Relaxed structures: Fm-3m Fe3Si(111) on Fm-3m BaF2(111)

4 cells of Fe3Si(111) on 3 of BaF2(111), with [1-10] along [1-21]; the film is strained by −5.0% and −5.0% in the plane and +5.5% along its normal. The learned potential PET-MAD placed the film on the substrate, for up to three pairs of terminations. DFT then relaxed up to 6 Å on each side of the interface, with the rest of the substrate held and the rest of the film rigid, and the same atoms of each slab alone.

The interface (18 Ba, 36 F, 48 Fe and 16 Si atoms), relaxed in r2SCAN+rVV10:
118
Lattice="0 7.5386 0 -6.5286 -3.7693 0 0 0 48" pbc="T T F"
F -4.352 -0.002 6.727
F -2.176 3.768 6.727
F 0 7.537 6.727
Ba -2.179 1.251 7.553
Ba -4.355 5.02 7.553
Ba -0.003 5.02 7.553
F -4.353 2.509 8.46
F -0.001 2.509 8.46
F -2.177 6.278 8.46
F -4.352 -2.511 10.197
F -6.528 1.258 10.197
F -2.175 1.258 10.197
Ba -2.181 -1.257 11.106
Ba -4.357 2.512 11.106
Ba -0.004 2.512 11.106
F -4.352 0 12.007
F 0 0 12.007
F -2.176 3.769 12.007
F -2.176 -1.256 13.784
F -4.352 2.513 13.784
F 0 2.513 13.784
Ba -4.352 0 14.673
Ba 0 0 14.673
Ba -2.176 3.769 14.673
F -4.352 -2.513 15.561
F -2.176 1.256 15.561
F 0 5.026 15.561
F -4.352 0 17.338
F 0 0 17.338
F -2.176 3.769 17.338
Ba -4.352 -2.513 18.226
Ba -2.176 1.256 18.226
Ba 0 5.026 18.226
F -2.176 -1.256 19.115
F -4.352 2.513 19.115
F 0 2.513 19.115
F -4.352 -2.513 20.892
F -2.176 1.256 20.892
F 0 5.026 20.892
Ba -4.354 2.507 21.711
Ba -2.16 -1.247 21.83
Ba 0 2.485 21.83
F -4.366 -0.056 22.73
F -6.515 3.753 22.743
F -2.147 3.793 22.715
F -4.342 2.469 24.201
F -2.097 -1.178 24.558
F -0.06 2.365 24.564
Ba -4.399 0.008 25.395
Ba -2.23 3.752 25.361
Ba -6.291 3.596 25.477
F -4.232 -2.388 26.263
F -0.113 4.794 26.341
F -4.022 2.307 26.592
Fe -3.942 -1.886 28.301
Fe -0.444 4.35 28.362
Fe -3.869 2.31 28.506
Fe -0.642 0.384 28.577
Fe -2.918 0.198 29.211
Fe -6.046 -1.446 29.38
Fe -2.626 4.107 29.473
Fe -6.01 2.326 29.564
Fe -1.716 2.08 30.08
Fe -4.902 4.21 30.138
Fe -4.951 0.397 30.173
Fe -1.677 6.074 30.169
Si -0.611 4.114 31.041
Si -3.842 -1.492 31.069
Si -3.856 2.267 31.096
Si -0.556 0.351 31.197
Fe -6.024 -1.504 31.873
Fe -2.77 0.365 31.864
Fe -2.759 4.143 31.902
Fe -6.027 2.23 31.951
Fe -4.933 0.359 32.747
Fe -1.675 2.243 32.712
Fe -4.936 4.144 32.732
Fe -1.681 6.025 32.745
Fe -3.853 -1.519 33.609
Fe -0.588 0.371 33.628
Fe -3.847 2.252 33.603
Fe -0.592 4.127 33.591
Si -6.028 -1.519 34.395
Si -2.763 0.366 34.395
Si -6.028 2.25 34.395
Si -2.763 4.135 34.395
Fe -4.939 0.366 35.248
Fe -1.675 2.25 35.248
Fe -4.939 4.135 35.248
Fe -1.675 6.02 35.248
Fe -3.851 -1.519 36.102
Fe -0.587 0.366 36.102
Fe -3.851 2.25 36.102
Fe -0.587 4.135 36.102
Fe -6.028 -1.519 36.956
Fe -2.763 0.366 36.956
Fe -6.028 2.25 36.956
Fe -2.763 4.135 36.956
Si -4.939 0.366 37.809
Si -1.675 2.25 37.809
Si -4.939 4.135 37.809
Si -1.675 6.02 37.809
Fe -3.851 -1.519 38.663
Fe -0.587 0.366 38.663
Fe -3.851 2.25 38.663
Fe -0.587 4.135 38.663
Fe -6.028 -1.519 39.517
Fe -2.763 0.366 39.517
Fe -6.028 2.25 39.517
Fe -2.763 4.135 39.517
Fe -4.939 0.366 40.37
Fe -1.675 2.25 40.37
Fe -4.939 4.135 40.37
Fe -1.675 6.02 40.37
Si -3.851 -1.519 41.224
Si -0.587 0.366 41.224
Si -3.851 2.25 41.224
Si -0.587 4.135 41.224

The strained slab of Fm-3m Fe3Si(111) alone (48 Fe and 16 Si atoms), relaxed in r2SCAN+rVV10:
64
Lattice="0 7.5386 0 -6.5286 -3.7693 0 0 0 25.92" pbc="T T F"
Fe -3.825 -1.561 6.587
Fe -0.561 0.324 6.587
Fe -3.825 2.208 6.587
Fe -0.561 4.093 6.587
Fe -6 -1.558 7.573
Fe -2.736 0.327 7.573
Fe -6 2.212 7.573
Fe -2.736 4.096 7.573
Fe -4.912 0.326 8.256
Fe -1.648 2.21 8.256
Fe -4.912 4.095 8.256
Fe -1.648 5.98 8.256
Si -3.829 -1.567 9.252
Si -0.564 0.318 9.252
Si -3.829 2.203 9.252
Si -0.564 4.087 9.252
Fe -6.007 -1.57 10.036
Fe -2.743 0.314 10.036
Fe -6.007 2.199 10.036
Fe -2.743 4.083 10.036
Fe -4.917 0.317 10.87
Fe -1.653 2.202 10.87
Fe -4.917 4.087 10.87
Fe -1.653 5.971 10.87
Fe -3.829 -1.567 11.749
Fe -0.565 0.317 11.749
Fe -3.829 2.202 11.749
Fe -0.565 4.087 11.749
Si -6.005 -1.566 12.533
Si -2.74 0.319 12.533
Si -6.005 2.203 12.533
Si -2.74 4.088 12.533
Fe -4.917 0.319 13.387
Fe -1.652 2.203 13.387
Fe -4.917 4.088 13.387
Fe -1.652 5.973 13.387
Fe -3.829 -1.566 14.241
Fe -0.564 0.319 14.241
Fe -3.829 2.203 14.241
Fe -0.564 4.088 14.241
Fe -6.005 -1.566 15.094
Fe -2.74 0.319 15.094
Fe -6.005 2.203 15.094
Fe -2.74 4.088 15.094
Si -4.917 0.319 15.948
Si -1.652 2.203 15.948
Si -4.917 4.088 15.948
Si -1.652 5.973 15.948
Fe -3.829 -1.566 16.801
Fe -0.564 0.319 16.801
Fe -3.829 2.203 16.801
Fe -0.564 4.088 16.801
Fe -6.005 -1.566 17.655
Fe -2.74 0.319 17.655
Fe -6.005 2.203 17.655
Fe -2.74 4.088 17.655
Fe -4.917 0.319 18.509
Fe -1.652 2.203 18.509
Fe -4.917 4.088 18.509
Fe -1.652 5.973 18.509
Si -3.829 -1.566 19.362
Si -0.564 0.319 19.362
Si -3.829 2.203 19.362
Si -0.564 4.088 19.362

The interface (18 Ba, 36 F, 48 Fe and 16 Si atoms), relaxed in r2SCAN+rVV10:
118
Lattice="0 7.5386 0 -6.5286 -3.7693 0 0 0 48" pbc="T T F"
F -4.352 -0.002 6.72
F -2.176 3.768 6.72
F 0 7.537 6.72
Ba -2.179 1.251 7.545
Ba -4.355 5.02 7.545
Ba -0.003 5.02 7.545
F -4.353 2.509 8.453
F -0.001 2.509 8.453
F -2.177 6.278 8.453
F -4.352 -2.511 10.19
F -6.528 1.258 10.19
F -2.175 1.258 10.19
Ba -2.181 -1.257 11.099
Ba -4.357 2.512 11.099
Ba -0.004 2.512 11.099
F -4.352 0 12
F 0 0 12
F -2.176 3.769 12
F -2.176 -1.256 13.777
F -4.352 2.513 13.777
F 0 2.513 13.777
Ba -4.352 0 14.665
Ba 0 0 14.665
Ba -2.176 3.769 14.665
F -4.352 -2.513 15.554
F -2.176 1.256 15.554
F 0 5.026 15.554
F -4.352 0 17.331
F 0 0 17.331
F -2.176 3.769 17.331
Ba -4.352 -2.513 18.219
Ba -2.176 1.256 18.219
Ba 0 5.026 18.219
F -2.176 -1.256 19.108
F -4.352 2.513 19.108
F 0 2.513 19.108
F -4.352 -2.513 20.884
F -2.176 1.256 20.884
F 0 5.026 20.884
Ba -4.343 2.508 21.711
Ba -6.5 -1.242 21.824
Ba -2.192 -1.247 21.824
F -4.34 0.015 22.739
F -0.024 0.007 22.705
F -2.124 3.782 22.723
F -4.306 2.529 24.216
F -6.357 -1.24 24.553
F -2.265 -1.24 24.556
Ba -6.448 3.716 25.342
Ba -2.159 3.718 25.381
Ba -4.301 0.263 25.506
F -1.889 1.27 26.283
F -0.157 5.058 26.269
F -4.316 2.9 26.639
Fe -1.262 1.244 28.251
Fe -0.682 5.023 28.256
Fe -4.352 3.048 28.56
Fe -4.331 -0.715 28.691
Fe -2.999 4.943 29.27
Fe -0.065 3.016 29.375
Fe -0.071 6.981 29.403
Fe -3.211 1.189 29.495
Si -5.43 1.217 30.137
Si -5.283 -2.56 30.17
Si -2.17 -0.689 30.348
Si -2.164 3.072 30.354
Fe -4.337 -0.668 31.04
Fe -1.003 1.199 30.976
Fe -4.337 3.082 31.004
Fe -1.018 4.973 30.969
Fe -6.495 -0.679 31.901
Fe -3.211 1.207 31.925
Fe -6.488 3.085 31.905
Fe -3.21 4.969 31.868
Fe -5.39 -2.564 32.724
Fe -5.404 1.202 32.723
Fe -2.131 -0.686 32.768
Fe -2.129 3.093 32.768
Si -4.309 3.085 33.541
Si -4.312 -0.68 33.568
Si -1.038 1.204 33.571
Si -1.042 4.97 33.569
Fe -6.484 -0.683 34.385
Fe -3.22 1.202 34.385
Fe -6.484 3.086 34.385
Fe -3.22 4.971 34.385
Fe -5.396 -2.567 35.239
Fe -2.132 -0.683 35.239
Fe -5.396 1.202 35.239
Fe -2.132 3.086 35.239
Fe -4.308 -0.683 36.092
Fe -1.044 1.202 36.092
Fe -4.308 3.086 36.092
Fe -1.044 4.971 36.092
Si -6.484 -0.683 36.946
Si -3.22 1.202 36.946
Si -6.484 3.086 36.946
Si -3.22 4.971 36.946
Fe -5.396 -2.567 37.8
Fe -2.132 -0.683 37.8
Fe -5.396 1.202 37.8
Fe -2.132 3.086 37.8
Fe -4.308 -0.683 38.653
Fe -1.044 1.202 38.653
Fe -4.308 3.086 38.653
Fe -1.044 4.971 38.653
Fe -6.484 -0.683 39.507
Fe -3.22 1.202 39.507
Fe -6.484 3.086 39.507
Fe -3.22 4.971 39.507
Si -5.396 -2.567 40.361
Si -2.132 -0.683 40.361
Si -5.396 1.202 40.361
Si -2.132 3.086 40.361
Fe -4.308 -0.683 41.214
Fe -1.044 1.202 41.214
Fe -4.308 3.086 41.214
Fe -1.044 4.971 41.214

The strained slab of Fm-3m Fe3Si(111) alone (48 Fe and 16 Si atoms), relaxed in r2SCAN+rVV10:
64
Lattice="0 7.5386 0 -6.5286 -3.7693 0 0 0 25.92" pbc="T T F"
Fe -4.283 -0.664 6.626
Fe -1.019 1.221 6.626
Fe -4.283 3.105 6.626
Fe -1.019 4.99 6.626
Fe -6.46 -0.664 7.538
Fe -3.196 1.22 7.538
Fe -6.46 3.105 7.538
Fe -3.196 4.99 7.538
Si -5.372 -2.549 8.378
Si -2.108 -0.664 8.378
Si -5.372 1.221 8.378
Si -2.108 3.105 8.378
Fe -4.284 -0.664 9.147
Fe -1.02 1.22 9.147
Fe -4.284 3.105 9.147
Fe -1.02 4.99 9.147
Fe -6.46 -0.665 10.032
Fe -3.196 1.22 10.032
Fe -6.46 3.105 10.032
Fe -3.196 4.989 10.032
Fe -5.372 -2.549 10.884
Fe -2.108 -0.665 10.884
Fe -5.372 1.22 10.884
Fe -2.108 3.105 10.884
Si -4.285 -0.665 11.702
Si -1.02 1.219 11.702
Si -4.285 3.104 11.702
Si -1.02 4.988 11.702
Fe -6.461 -0.666 12.533
Fe -3.196 1.219 12.533
Fe -6.461 3.104 12.533
Fe -3.196 4.988 12.533
Fe -5.373 -2.55 13.387
Fe -2.108 -0.666 13.387
Fe -5.373 1.219 13.387
Fe -2.108 3.104 13.387
Fe -4.285 -0.666 14.241
Fe -1.02 1.219 14.241
Fe -4.285 3.104 14.241
Fe -1.02 4.988 14.241
Si -6.461 -0.666 15.094
Si -3.196 1.219 15.094
Si -6.461 3.104 15.094
Si -3.196 4.988 15.094
Fe -5.373 -2.55 15.948
Fe -2.108 -0.666 15.948
Fe -5.373 1.219 15.948
Fe -2.108 3.104 15.948
Fe -4.285 -0.666 16.801
Fe -1.02 1.219 16.801
Fe -4.285 3.104 16.801
Fe -1.02 4.988 16.801
Fe -6.461 -0.666 17.655
Fe -3.196 1.219 17.655
Fe -6.461 3.104 17.655
Fe -3.196 4.988 17.655
Si -5.373 -2.55 18.509
Si -2.108 -0.666 18.509
Si -5.373 1.219 18.509
Si -2.108 3.104 18.509
Fe -4.285 -0.666 19.362
Fe -1.02 1.219 19.362
Fe -4.285 3.104 19.362
Fe -1.02 4.988 19.362

The interface (18 Ba, 36 F, 48 Fe and 16 Si atoms), relaxed in r2SCAN+rVV10:
118
Lattice="0 7.5386 0 -6.5286 -3.7693 0 0 0 48" pbc="T T F"
F -4.352 -0.002 6.672
F -2.176 3.768 6.672
F 0 7.537 6.672
Ba -2.179 1.251 7.497
Ba -4.355 5.02 7.497
Ba -0.003 5.02 7.497
F -4.353 2.509 8.404
F -0.001 2.509 8.404
F -2.177 6.278 8.404
F -4.352 -2.511 10.141
F -6.528 1.258 10.141
F -2.175 1.258 10.141
Ba -2.181 -1.257 11.051
Ba -4.357 2.512 11.051
Ba -0.004 2.512 11.051
F -4.352 0 11.952
F 0 0 11.952
F -2.176 3.769 11.952
F -2.176 -1.256 13.729
F -4.352 2.513 13.729
F 0 2.513 13.729
Ba -4.352 0 14.617
Ba 0 0 14.617
Ba -2.176 3.769 14.617
F -4.352 -2.513 15.505
F -2.176 1.256 15.505
F 0 5.026 15.505
F -4.352 0 17.282
F 0 0 17.282
F -2.176 3.769 17.282
Ba -4.352 -2.513 18.171
Ba -2.176 1.256 18.171
Ba 0 5.026 18.171
F -2.176 -1.256 19.059
F -4.352 2.513 19.059
F 0 2.513 19.059
F -4.352 -2.513 20.836
F -2.176 1.256 20.836
F 0 5.026 20.836
Ba -6.516 -1.259 21.746
Ba -4.344 2.522 21.746
Ba -2.178 6.277 21.746
F -4.342 0.032 22.66
F -2.14 3.754 22.663
F -0.018 7.524 22.657
F -6.384 -1.306 24.419
F -4.334 2.64 24.419
F -2.252 6.209 24.418
Ba -4.32 0.077 25.318
Ba -2.08 3.734 25.328
Ba -0.034 7.505 25.31
F -2.14 1.258 25.758
F -6.492 1.26 25.915
F -4.318 5.014 26.711
Si -4.272 4.999 28.475
Si -0.904 -0.521 28.709
Si -4.037 1.245 28.706
Si -0.877 2.954 28.683
Fe -6.346 1.226 29.022
Fe -3.06 -0.737 29.291
Fe -3.038 3.21 29.287
Fe -6.282 -2.55 29.472
Fe -5.233 -0.609 30.058
Fe -5.223 3.064 30.056
Fe -1.989 1.232 30.153
Fe -1.898 5.005 30.193
Fe -4.138 4.998 31.009
Fe -4.137 1.228 31.082
Fe -0.856 3.102 31.079
Fe -0.852 6.899 31.089
Si -3.045 -0.664 31.841
Si -6.307 1.229 31.828
Si -3.045 3.121 31.838
Si -6.292 -2.538 31.895
Fe -5.213 -0.647 32.666
Fe -1.961 1.229 32.687
Fe -5.213 3.105 32.665
Fe -1.953 4.998 32.682
Fe -4.13 1.228 33.541
Fe -0.863 3.111 33.54
Fe -4.132 4.997 33.522
Fe -0.863 6.882 33.541
Fe -6.306 -2.544 34.345
Fe -3.042 -0.659 34.345
Fe -6.306 1.226 34.345
Fe -3.042 3.11 34.345
Si -5.218 -0.659 35.199
Si -1.954 1.226 35.199
Si -5.218 3.11 35.199
Si -1.954 4.995 35.199
Fe -4.13 1.225 36.053
Fe -0.866 3.11 36.053
Fe -4.13 4.995 36.053
Fe -0.866 6.879 36.053
Fe -6.306 -2.544 36.906
Fe -3.042 -0.659 36.906
Fe -6.306 1.226 36.906
Fe -3.042 3.11 36.906
Fe -5.218 -0.659 37.76
Fe -1.954 1.226 37.76
Fe -5.218 3.11 37.76
Fe -1.954 4.995 37.76
Si -4.13 1.225 38.614
Si -0.866 3.11 38.614
Si -4.13 4.995 38.614
Si -0.866 6.879 38.614
Fe -6.306 -2.544 39.467
Fe -3.042 -0.659 39.467
Fe -6.306 1.226 39.467
Fe -3.042 3.11 39.467
Fe -5.218 -0.659 40.321
Fe -1.954 1.226 40.321
Fe -5.218 3.11 40.321
Fe -1.954 4.995 40.321
Fe -4.13 1.225 41.174
Fe -0.866 3.11 41.174
Fe -4.13 4.995 41.174
Fe -0.866 6.879 41.174

The strained slab of Fm-3m Fe3Si(111) alone (48 Fe and 16 Si atoms), relaxed in r2SCAN+rVV10:
64
Lattice="0 7.5386 0 -6.5286 -3.7693 0 0 0 25.92" pbc="T T F"
Si -4.116 1.232 6.798
Si -0.851 3.116 6.798
Si -4.116 5.001 6.798
Si -0.851 6.886 6.798
Fe -6.292 -2.538 7.432
Fe -3.027 -0.653 7.432
Fe -6.292 1.232 7.432
Fe -3.027 3.116 7.432
Fe -5.204 -0.653 8.275
Fe -1.939 1.232 8.275
Fe -5.204 3.116 8.275
Fe -1.939 5.001 8.275
Fe -4.116 1.231 9.213
Fe -0.852 3.115 9.213
Fe -4.116 5 9.213
Fe -0.852 6.885 9.213
Si -6.293 -2.539 10.02
Si -3.028 -0.655 10.02
Si -6.293 1.23 10.02
Si -3.028 3.115 10.02
Fe -5.205 -0.655 10.848
Fe -1.94 1.23 10.848
Fe -5.205 3.115 10.848
Fe -1.94 4.999 10.848
Fe -4.118 1.227 11.705
Fe -0.854 3.112 11.705
Fe -4.118 4.997 11.705
Fe -0.854 6.881 11.705
Fe -6.296 -2.544 12.533
Fe -3.031 -0.66 12.533
Fe -6.296 1.225 12.533
Fe -3.031 3.11 12.533
Si -5.207 -0.66 13.387
Si -1.943 1.225 13.387
Si -5.207 3.11 13.387
Si -1.943 4.994 13.387
Fe -4.119 1.225 14.241
Fe -0.855 3.11 14.241
Fe -4.119 4.994 14.241
Fe -0.855 6.879 14.241
Fe -6.296 -2.544 15.094
Fe -3.031 -0.66 15.094
Fe -6.296 1.225 15.094
Fe -3.031 3.11 15.094
Fe -5.207 -0.66 15.948
Fe -1.943 1.225 15.948
Fe -5.207 3.11 15.948
Fe -1.943 4.994 15.948
Si -4.119 1.225 16.801
Si -0.855 3.11 16.801
Si -4.119 4.994 16.801
Si -0.855 6.879 16.801
Fe -6.296 -2.544 17.655
Fe -3.031 -0.66 17.655
Fe -6.296 1.225 17.655
Fe -3.031 3.11 17.655
Fe -5.207 -0.66 18.509
Fe -1.943 1.225 18.509
Fe -5.207 3.11 18.509
Fe -1.943 4.994 18.509
Fe -4.119 1.225 19.362
Fe -0.855 3.11 19.362
Fe -4.119 4.994 19.362
Fe -0.855 6.879 19.362
